Relaxed structures from a DFT study of the (111)[1-10] symmetric tilt grain boundary in C11b WSi2

They can include metastable forms and reference structures, such as a clean host or a free molecule. Learned potentials proposed many of the starting structures, and made any amorphous part.

One form of the boundary (100 Si and 50 W atoms), relaxed in r2SCAN:
150
Lattice="9.0838 0 0 -2.2709 8.1274 0 0 0 28.2132" pbc="T T T"
W 0.007 6.256 0.326
W 4.545 6.256 0.338
Si 2.278 5.017 0.69
Si 6.816 5.013 0.695
Si 0.002 3.751 1.031
Si 4.549 3.743 1.068
W 2.283 2.505 1.407
W 6.812 2.502 1.424
Si 0.008 1.263 1.791
Si 4.546 1.259 1.799
Si 6.819 0.003 2.168
Si -0.001 8.122 2.152
W 2.274 6.873 2.526
W 6.818 6.881 2.515
Si 0.001 5.632 2.881
Si 4.55 5.629 2.91
Si 2.272 4.377 3.232
Si 6.802 4.382 3.24
W 0.004 3.155 3.518
W 4.537 3.12 3.611
Si 2.25 1.875 3.98
Si 6.816 1.871 4.035
Si 0.018 0.607 4.352
Si 4.594 0.579 4.358
W 0.011 7.491 4.638
W 4.573 7.477 4.631
Si 2.301 6.274 5.141
Si 6.845 6.292 5.111
Si -0.009 5.034 5.539
Si 4.493 5.027 5.538
W 2.236 3.783 5.73
W 6.76 3.845 5.735
Si -0.126 2.523 5.868
Si 4.42 2.37 6.005
Si 3.751 0.044 6.703
W 1.139 0.664 6.836
Si 7.618 0.044 6.976
Si 6.93 2.369 7.675
Si 2.392 2.528 7.818
W 0.03 3.791 7.95
W 4.595 3.835 7.948
Si 2.283 5.058 8.116
Si 6.854 5.008 8.162
Si -0.022 6.276 8.553
Si 4.504 6.288 8.561
W 6.804 7.486 9.047
W 2.239 7.48 9.05
Si 2.248 0.602 9.322
Si 6.765 0.579 9.329
Si 4.537 1.869 9.646
Si 0.023 1.874 9.699
W 6.821 3.121 10.071
W 2.263 3.15 10.169
Si 0.001 4.382 10.449
Si 4.549 4.375 10.442
Si 2.264 5.634 10.776
Si 6.811 5.624 10.793
W -0.011 6.878 11.161
W 4.545 6.873 11.164
Si 4.533 0 11.517
Si -2.269 8.123 11.526
Si 2.263 1.262 11.891
Si 6.81 1.258 11.881
W -0.012 2.505 12.277
W 4.545 2.498 12.257
Si 6.806 3.741 12.615
Si 2.27 3.751 12.649
Si -0.004 5.015 12.991
Si 4.535 5.013 12.986
W 6.808 6.254 13.348
W 2.266 6.257 13.353
Si -0.004 7.493 13.706
Si 4.537 7.497 13.703
Si -0.002 0.631 14.085
Si 4.535 0.631 14.083
W 2.268 1.871 14.444
W 6.806 1.871 14.433
Si -0.004 3.114 14.801
Si 4.534 3.111 14.797
Si 6.81 4.376 15.137
Si 2.264 4.384 15.175
W 0.001 5.626 15.531
W 4.53 5.622 15.514
Si 2.267 6.868 15.905
Si 6.804 6.864 15.898
Si 6.813 0.005 16.259
Si -0.006 8.124 16.274
W -0.006 1.246 16.622
W 4.539 1.254 16.632
Si 2.263 2.498 17.017
Si 6.812 2.495 16.988
Si 0.011 3.745 17.347
Si 4.541 3.75 17.339
W 6.809 4.973 17.624
W 2.276 5.008 17.717
Si -0.003 6.256 18.141
Si 4.563 6.252 18.087
Si 2.219 7.549 18.464
Si 6.795 7.521 18.458
W 6.801 0.636 18.745
W 2.24 0.65 18.738
Si -0.032 1.836 19.218
Si 4.512 1.854 19.247
Si 2.32 3.101 19.645
Si 6.822 3.093 19.645
W 0.053 4.282 19.841
W 4.577 4.344 19.837
Si 6.939 5.604 19.974
Si 2.393 5.758 20.112
Si 3.062 8.084 20.81
W 5.674 7.464 20.942
Si -0.805 8.083 21.082
Si -0.118 5.759 21.781
Si 4.421 5.599 21.925
W 2.218 4.292 22.055
W 6.783 4.337 22.057
Si 4.529 3.07 22.222
Si -0.042 3.119 22.268
Si 2.309 1.84 22.667
Si 6.835 1.851 22.66
W 0.009 0.641 23.154
W 4.574 0.647 23.157
Si 0.048 7.549 23.436
Si 4.565 7.525 23.429
Si 2.276 6.259 23.753
Si 6.79 6.253 23.806
W -0.008 5.007 24.177
W 4.55 4.977 24.275
Si 2.264 3.752 24.549
Si 6.811 3.746 24.555
Si 0.001 2.503 24.9
Si 4.549 2.493 24.882
W 6.824 1.249 25.267
W 2.268 1.255 25.271
Si -0.002 0.005 25.633
Si 4.551 0 25.624
Si 0.003 6.87 25.988
Si 4.55 6.866 25.998
W 2.268 5.629 26.364
W 6.825 5.623 26.384
Si 0.007 4.386 26.721
Si 4.543 4.376 26.755
Si 2.277 3.115 27.092
Si 6.817 3.113 27.097
W 0.005 1.874 27.455
W 4.547 1.871 27.46
Si 2.276 0.631 27.809
Si 6.817 0.634 27.813
Si 2.278 7.496 28.189
Si 6.815 7.496 28.191

One form of the boundary (84 Si and 42 W atoms), relaxed in r2SCAN:
126
Lattice="9.0838 0 0 -2.2709 8.1274 0 0 0 23.8398" pbc="T T T"
W 6.859 6.262 0.03
W 2.314 6.264 0.053
Si 0.044 5.021 0.418
Si 4.588 5.018 0.417
Si 2.317 3.762 0.789
Si 6.854 3.756 0.757
W 0.038 2.507 1.138
W 4.6 2.509 1.143
Si 2.322 1.258 1.524
Si 6.86 1.255 1.497
Si 0.049 0.013 1.857
Si 4.584 0.008 1.869
W 0.037 6.883 2.23
W 4.599 6.898 2.186
Si 6.857 5.642 2.578
Si 2.323 5.626 2.665
Si 0.095 4.34 2.989
Si 4.588 4.361 2.987
W 2.34 3.106 3.241
W 6.866 3.12 3.256
Si 4.596 1.911 3.733
Si 0.079 1.915 3.763
Si 6.876 0.642 4.128
Si 2.354 0.663 4.167
W 2.347 7.583 4.349
W 6.89 7.606 4.348
Si 0.12 6.122 4.619
Si 4.752 6.216 4.564
Si -0.794 3.754 5.347
W 5.643 4.075 5.467
Si 2.99 3.753 5.609
Si 2.174 6.11 6.282
Si 6.601 6.208 6.34
W -0.083 7.563 6.566
W 4.466 7.59 6.571
Si 4.46 0.607 6.778
Si -0.063 0.67 6.755
Si 2.199 1.886 7.181
Si 6.754 1.902 7.171
W -0.065 3.093 7.684
W 4.479 3.099 7.664
Si 6.764 4.34 7.928
Si 2.178 4.329 7.952
Si -0.053 5.608 8.258
Si 4.498 5.624 8.334
W 2.234 6.861 8.69
W 6.755 6.874 8.724
Si -0.048 8.108 9.05
Si 4.498 8.126 9.06
Si -0.053 1.241 9.395
Si 4.498 1.231 9.422
W 2.237 2.485 9.779
W 6.75 2.491 9.777
Si -0.048 3.742 10.134
Si 4.502 3.739 10.163
Si 2.229 4.999 10.508
Si 6.764 5.001 10.501
W -0.041 6.242 10.865
W 4.494 6.245 10.889
Si 2.226 7.482 11.243
Si 6.768 7.482 11.251
Si 2.228 0.624 11.581
Si 6.766 0.626 11.599
W -0.046 1.865 11.95
W 4.499 1.864 11.973
Si 2.224 3.109 12.337
Si 6.769 3.107 12.338
Si -0.041 4.371 12.677
Si 4.496 4.365 12.709
W 2.213 5.619 13.063
W 6.775 5.62 13.058
Si -0.047 6.872 13.417
Si 4.491 6.87 13.444
Si 2.229 8.119 13.789
Si 6.764 8.115 13.776
W 2.214 1.229 14.106
W 6.776 1.245 14.15
Si -0.044 2.486 14.498
Si 4.489 2.501 14.585
Si 2.224 3.767 14.907
Si 6.718 3.787 14.909
W -0.053 5.007 15.176
W 4.473 5.021 15.161
Si 2.217 6.217 15.653
Si 6.733 6.212 15.683
Si -0.063 7.485 16.048
Si 4.459 7.465 16.087
W -0.078 0.521 16.268
W 4.466 0.544 16.269
Si 2.061 1.911 16.484
Si 6.693 2.006 16.539
Si 7.607 4.373 17.267
W 1.17 4.052 17.387
Si 3.822 4.374 17.529
Si 4.639 2.017 18.202
Si 0.212 1.919 18.26
W 2.347 0.537 18.491
W 6.895 0.564 18.486
Si 2.352 7.52 18.698
Si 6.876 7.457 18.675
Si 0.059 6.225 19.091
Si 4.614 6.241 19.101
W 2.334 5.029 19.584
W 6.877 5.035 19.604
Si 0.049 3.787 19.848
Si 4.635 3.798 19.872
Si 6.866 2.52 20.178
Si 2.314 2.503 20.254
W 0.058 1.254 20.644
W 4.579 1.266 20.61
Si 2.315 0.002 20.98
Si 6.861 0.019 20.97
Si 2.315 6.896 21.341
Si 6.866 6.887 21.315
W 0.063 5.636 21.696
W 4.576 5.642 21.699
Si 2.31 4.388 22.083
Si 6.861 4.386 22.054
Si 0.048 3.127 22.421
Si 4.584 3.128 22.428
W 2.319 1.882 22.809
W 6.854 1.886 22.785
Si 0.045 0.646 23.171
Si 4.587 0.645 23.163
Si 0.047 7.501 23.519
Si 4.585 7.503 23.501

One form of the boundary (88 Si and 44 W atoms), relaxed in r2SCAN:
132
Lattice="9.0838 0 0 2.2709 8.1274 0 0 0 24.6228" pbc="T T T"
Si 3.966 6.614 0.016
W 1.698 5.37 0.365
W 6.235 5.368 0.361
Si 8.514 4.125 0.722
Si 3.961 4.138 0.75
Si 6.239 2.856 1.034
Si 1.701 2.861 1.124
W 3.963 1.614 1.428
W 8.514 1.606 1.431
Si 6.236 0.362 1.811
Si 1.699 0.375 1.88
Si 10.791 7.239 2.214
Si 6.231 7.252 2.199
W 3.951 5.996 2.544
W 8.507 5.993 2.514
Si 6.206 4.736 2.913
Si 1.684 4.736 2.968
Si 8.508 3.451 3.24
Si 3.97 3.488 3.272
W 6.238 2.223 3.476
W 1.704 2.244 3.602
Si 3.925 0.985 4.056
Si 8.556 0.986 4.086
Si 8.545 7.839 4.439
W 6.209 6.62 4.663
W 10.793 6.588 4.731
Si 4.001 7.972 4.683
Si 8.238 5.217 4.913
Si 4.002 5.314 5.062
W 4.057 2.865 5.723
W 8.451 2.881 5.737
Si 1.727 3.927 5.66
Si 6.298 1.77 5.788
Si 6.145 4.32 6.048
Si 9.555 5.813 6.761
Si 2.946 7.219 6.821
Si 7.394 7.159 6.793
W 2.828 0.258 7.202
W 7.373 0.189 7.27
Si 0.649 1.522 7.465
Si 5.044 1.503 7.707
Si 2.772 2.787 7.873
Si 7.336 2.771 7.985
W 5.12 3.974 8.434
W 9.67 4.001 8.385
Si 7.353 5.26 8.628
Si 2.876 5.237 8.657
Si 5.102 6.505 8.891
Si 9.681 6.501 9.112
W 7.407 7.744 9.404
W 2.844 7.761 9.376
Si 2.839 0.869 9.713
Si 7.391 0.878 9.749
Si 9.657 2.115 10.118
Si 5.104 2.138 10.158
W 2.827 3.375 10.505
W 7.395 3.382 10.503
Si 5.107 4.645 10.85
Si 9.657 4.623 10.879
Si 2.847 5.895 11.195
Si 7.377 5.888 11.213
W 5.108 7.142 11.575
W 9.656 7.14 11.616
Si 5.113 0.244 11.944
Si 0.571 0.251 11.946
Si 2.842 1.515 12.296
Si 7.389 1.513 12.327
W 5.12 2.76 12.672
W 9.656 2.757 12.676
Si 2.84 4.003 13.033
Si 7.394 3.99 13.062
Si 5.115 5.272 13.346
Si 9.654 5.266 13.435
W 2.841 6.521 13.742
W 7.392 6.513 13.739
Si 5.118 7.765 14.123
Si 9.656 7.752 14.191
Si 0.563 0.888 14.525
Si 5.123 0.875 14.51
W 2.848 2.135 14.825
W 7.403 2.131 14.855
Si 5.149 3.391 15.225
Si 9.67 3.391 15.279
Si 7.384 4.639 15.584
Si 2.846 4.676 15.551
W 5.117 5.905 15.788
W 9.65 5.883 15.914
Si 2.799 7.142 16.397
Si 7.43 7.142 16.367
Si 2.809 0.289 16.751
Si 7.353 0.156 16.995
W 0.561 1.539 17.043
W 5.145 1.508 16.974
Si 3.117 2.911 17.225
Si 7.353 2.814 17.374
Si 9.628 4.2 17.971
W 2.903 5.247 18.048
W 7.298 5.263 18.034
Si 5.057 6.358 18.099
Si 5.209 3.807 18.359
Si 8.409 0.909 19.133
Si 3.96 0.969 19.104
Si 1.8 2.314 19.072
W 8.527 7.87 19.514
W 3.981 7.939 19.581
Si 10.706 6.606 19.776
Si 6.311 6.624 20.019
Si 8.583 5.34 20.185
Si 4.019 5.357 20.297
W 1.685 4.126 20.696
W 6.234 4.153 20.746
Si 4.002 2.868 20.939
Si 8.479 2.891 20.968
Si 6.253 1.622 21.202
Si 1.674 1.626 21.423
W 3.948 0.384 21.716
W 8.511 0.367 21.688
Si 8.516 7.258 22.025
Si 3.964 7.249 22.061
Si 1.698 6.012 22.429
Si 6.251 5.989 22.469
W 3.96 4.745 22.814
W 8.528 4.753 22.817
Si 1.698 3.505 23.191
Si 6.248 3.483 23.161
Si 3.978 2.239 23.525
Si 8.508 2.232 23.506
W 1.699 0.988 23.928
W 6.247 0.985 23.886
Si 6.241 7.884 24.256
Si 10.784 7.876 24.258
Si 8.513 6.612 24.607

One form of the boundary (44 Si and 22 W atoms), relaxed in r2SCAN:
66
Lattice="4.5419 0 0 -2.2709 8.1274 0 0 0 24.5697" pbc="T T T"
Si 1.659 6.578 0.002
W -0.614 5.336 0.364
Si 1.659 4.099 0.74
Si -0.606 2.821 1.11
W 1.662 1.576 1.433
Si 3.932 0.34 1.864
Si -0.609 7.218 2.201
W 1.654 5.971 2.538
Si -0.634 4.69 2.934
Si 1.671 3.411 3.243
W -0.596 2.202 3.56
Si 1.672 0.954 4.119
Si 1.7 7.938 4.533
W -0.616 6.564 4.681
Si 1.489 5.198 4.936
Si -0.574 3.869 5.645
W 1.705 2.818 5.726
Si 0.667 7.256 6.748
Si 2.797 5.86 6.76
W 0.587 0.237 7.193
Si 2.949 1.539 7.498
Si 0.523 2.807 7.878
W 2.882 4.04 8.37
Si 0.603 5.283 8.66
Si -1.653 6.57 9.077
W 0.611 7.794 9.365
Si 0.614 0.925 9.696
Si 2.869 2.152 10.106
W 0.608 3.413 10.469
Si 2.881 4.66 10.854
Si 0.61 5.927 11.204
W -1.662 7.179 11.578
Si 2.881 0.287 11.921
Si 0.612 1.55 12.287
W 2.885 2.792 12.648
Si 0.612 4.029 13.025
Si 2.877 5.307 13.395
W 0.609 6.552 13.718
Si -1.661 7.787 14.149
Si 2.879 0.909 14.486
W 0.617 2.156 14.823
Si 2.905 3.437 15.219
Si 0.6 4.717 15.528
W 2.867 5.925 15.845
Si 0.599 7.174 16.404
Si 0.571 0.189 16.817
W 2.887 1.564 16.966
Si 0.782 2.93 17.221
Si 2.845 4.259 17.93
W 0.566 5.31 18.011
Si 1.604 0.871 19.033
Si -0.526 2.268 19.045
W 1.684 7.891 19.478
Si -0.678 6.588 19.783
Si 1.748 5.32 20.163
W -0.611 4.087 20.654
Si 1.668 2.844 20.945
Si 3.924 1.557 21.362
W 1.66 0.333 21.65
Si 1.657 7.202 21.98
Si -0.598 5.976 22.391
W 1.663 4.715 22.753
Si -0.611 3.468 23.138
Si 1.661 2.2 23.489
W 3.933 0.949 23.863
Si -0.61 7.84 24.206

One form of the boundary (44 Si and 22 W atoms), relaxed in r2SCAN:
66
Lattice="4.5419 0 0 -2.2709 8.1274 0 0 0 24.7616" pbc="T T T"
W -1.631 6.831 0.021
Si 0.642 5.59 0.379
Si 2.913 4.317 0.748
W 0.644 3.087 1.115
Si 2.916 1.836 1.507
Si 0.649 0.587 1.846
W 0.646 7.455 2.181
Si -1.633 6.213 2.547
Si 0.64 4.939 2.948
W 2.892 3.693 3.313
Si 0.638 2.423 3.794
Si 2.894 1.188 4.073
W -1.654 8.047 4.285
Si 0.64 6.863 4.738
Si 2.923 5.584 5.025
W 0.624 4.336 5.441
Si 2.833 3.149 5.873
Si 4.079 0.362 6.589
Si 1.639 5.942 6.949
W -0.607 6.94 7.022
Si 1.627 1.222 7.742
W -0.65 2.532 8.033
Si 1.58 3.779 8.139
Si -0.631 5.042 8.744
W 1.633 6.278 9.284
Si -0.63 7.54 9.495
Si 3.909 0.667 9.805
W 1.634 1.918 10.225
Si -0.65 3.16 10.548
Si 1.632 4.416 10.933
W -0.638 5.662 11.345
Si 1.631 6.918 11.723
Si 1.63 0.058 12.023
W 3.902 1.297 12.402
Si 1.629 2.538 12.76
Si -0.642 3.81 13.128
W 1.627 5.041 13.496
Si -0.646 6.292 13.888
Si 1.622 7.541 14.227
W 1.625 0.672 14.561
Si 3.904 1.915 14.927
Si 1.631 3.188 15.328
W -0.621 4.435 15.694
Si 1.633 5.704 16.175
Si -0.623 6.939 16.454
W 3.925 0.08 16.666
Si 1.631 1.264 17.119
Si -0.652 2.543 17.405
W 1.647 3.792 17.822
Si -0.562 4.979 18.253
Si -1.808 7.766 18.97
Si 0.632 2.186 19.33
W 2.878 1.187 19.403
Si 0.643 6.905 20.123
W 2.921 5.595 20.414
Si 0.691 4.349 20.52
Si 2.902 3.086 21.125
W 0.638 1.849 21.665
Si 2.901 0.587 21.875
Si -1.638 7.461 22.186
W 0.637 6.209 22.606
Si 2.921 4.968 22.929
Si 0.639 3.711 23.314
W 2.909 2.465 23.726
Si 0.64 1.209 24.104
Si 0.641 8.069 24.404

One form of the boundary (44 Si and 22 W atoms), relaxed in r2SCAN:
66
Lattice="4.5419 0 0 -2.2709 8.1274 0 0 0 24.54" pbc="T T T"
W 1.527 5.43 0.324
Si -0.744 4.191 0.704
Si 1.53 2.916 1.076
W 3.799 1.671 1.413
Si 1.529 0.438 1.819
Si 1.533 7.313 2.156
W -0.747 6.059 2.51
Si 1.502 4.795 2.879
Si -0.741 3.51 3.198
W 1.531 2.3 3.585
Si 3.794 1.038 4.094
Si -0.686 7.97 4.427
W 1.549 6.663 4.643
Si -0.893 5.312 4.916
Si 1.522 4.136 5.473
W -0.734 2.917 5.685
Si 1.322 1.846 6.45
Si 0.396 5.879 6.759
Si -1.602 7.402 6.759
W 2.93 0.16 7.184
Si 3.006 2.601 8.018
W 0.757 3.958 8.232
Si 2.995 5.201 8.592
Si 0.759 6.471 9.049
W -1.537 7.662 9.387
Si 3.005 0.801 9.653
Si 0.735 2.053 10.001
W 3.015 3.333 10.43
Si 0.748 4.561 10.784
Si -1.529 5.84 11.138
W 0.736 7.079 11.552
Si 0.738 0.199 11.876
Si 3.013 1.457 12.224
W 0.744 2.697 12.594
Si 3.015 3.937 12.974
Si 0.741 5.212 13.346
W -1.528 6.456 13.683
Si 0.742 7.69 14.089
Si 0.738 0.814 14.426
W 3.018 2.068 14.78
Si 0.769 3.332 15.149
Si 3.012 4.618 15.468
W 0.74 5.828 15.855
Si -1.523 7.089 16.364
Si 2.957 0.157 16.697
W 0.722 1.464 16.913
Si 3.164 2.815 17.186
Si 0.749 3.991 17.743
W 3.005 5.21 17.955
Si 0.949 6.281 18.72
Si 3.873 0.725 19.03
Si 1.875 2.249 19.029
W -0.659 7.967 19.454
Si -0.735 5.527 20.288
W 1.514 4.169 20.502
Si -0.724 2.926 20.862
Si 1.512 1.657 21.319
W 3.808 0.465 21.657
Si -0.735 7.327 21.923
Si 1.536 6.074 22.271
W -0.744 4.794 22.7
Si 1.523 3.567 23.054
Si 3.8 2.287 23.408
W 1.535 1.048 23.822
Si 1.533 7.929 24.146
Si -0.742 6.67 24.494

The cleaved cell (44 Si and 22 W atoms), relaxed in r2SCAN:
66
Lattice="4.5419 0 0 -2.2709 8.1274 0 0 0 37.5697" pbc="T T F"
Si 2.656 5.895 7.009
Si 0.581 7.292 7.211
W 0.614 0.255 7.655
Si 2.89 1.529 7.88
Si 0.605 2.816 8.231
W 2.888 4.062 8.666
Si 0.603 5.294 8.777
Si -1.651 6.562 9.398
W 0.613 7.807 9.751
Si 0.613 0.924 10.062
Si 2.886 2.173 10.443
W 0.616 3.406 10.792
Si 2.886 4.66 11.137
Si 0.617 5.915 11.506
W -1.657 7.173 11.909
Si 2.886 0.294 12.259
Si 0.615 1.558 12.606
W 2.886 2.797 12.982
Si 0.615 4.032 13.343
Si 2.883 5.305 13.711
W 0.614 6.551 14.044
Si -1.657 7.789 14.471
Si 2.882 0.913 14.811
W 0.62 2.158 15.154
Si 2.908 3.442 15.539
Si 0.604 4.719 15.851
W 2.871 5.928 16.17
Si 0.602 7.175 16.729
Si 0.574 0.194 17.135
W 2.889 1.566 17.293
Si 0.782 2.932 17.548
Si 2.851 4.261 18.251
W 0.571 5.312 18.337
Si 1.609 0.862 19.354
Si -0.528 2.263 19.371
W 1.689 7.886 19.801
Si -0.671 6.585 20.114
Si 1.754 5.315 20.486
W -0.604 4.081 20.981
Si 1.674 2.837 21.273
Si 3.931 1.552 21.687
W 1.666 0.33 21.975
Si 1.664 7.2 22.306
Si -0.592 5.972 22.713
W 1.67 4.709 23.08
Si -0.603 3.457 23.465
Si 1.667 2.191 23.82
W 3.939 0.947 24.191
Si -0.604 7.837 24.533
Si 1.666 6.577 24.892
W -0.606 5.328 25.249
Si 1.665 4.079 25.621
Si -0.604 2.812 26.018
W 1.666 1.567 26.355
Si 3.936 0.329 26.753
Si -0.607 7.204 27.094
W 1.664 5.953 27.401
Si -0.606 4.708 27.812
Si 1.664 3.454 28.174
W -0.606 2.232 28.509
Si 1.663 0.966 29.02
Si 1.664 7.778 29.297
W -0.607 6.534 29.497
Si 1.665 5.366 29.96
Si -0.603 4.021 30.365
W 1.669 2.892 30.561
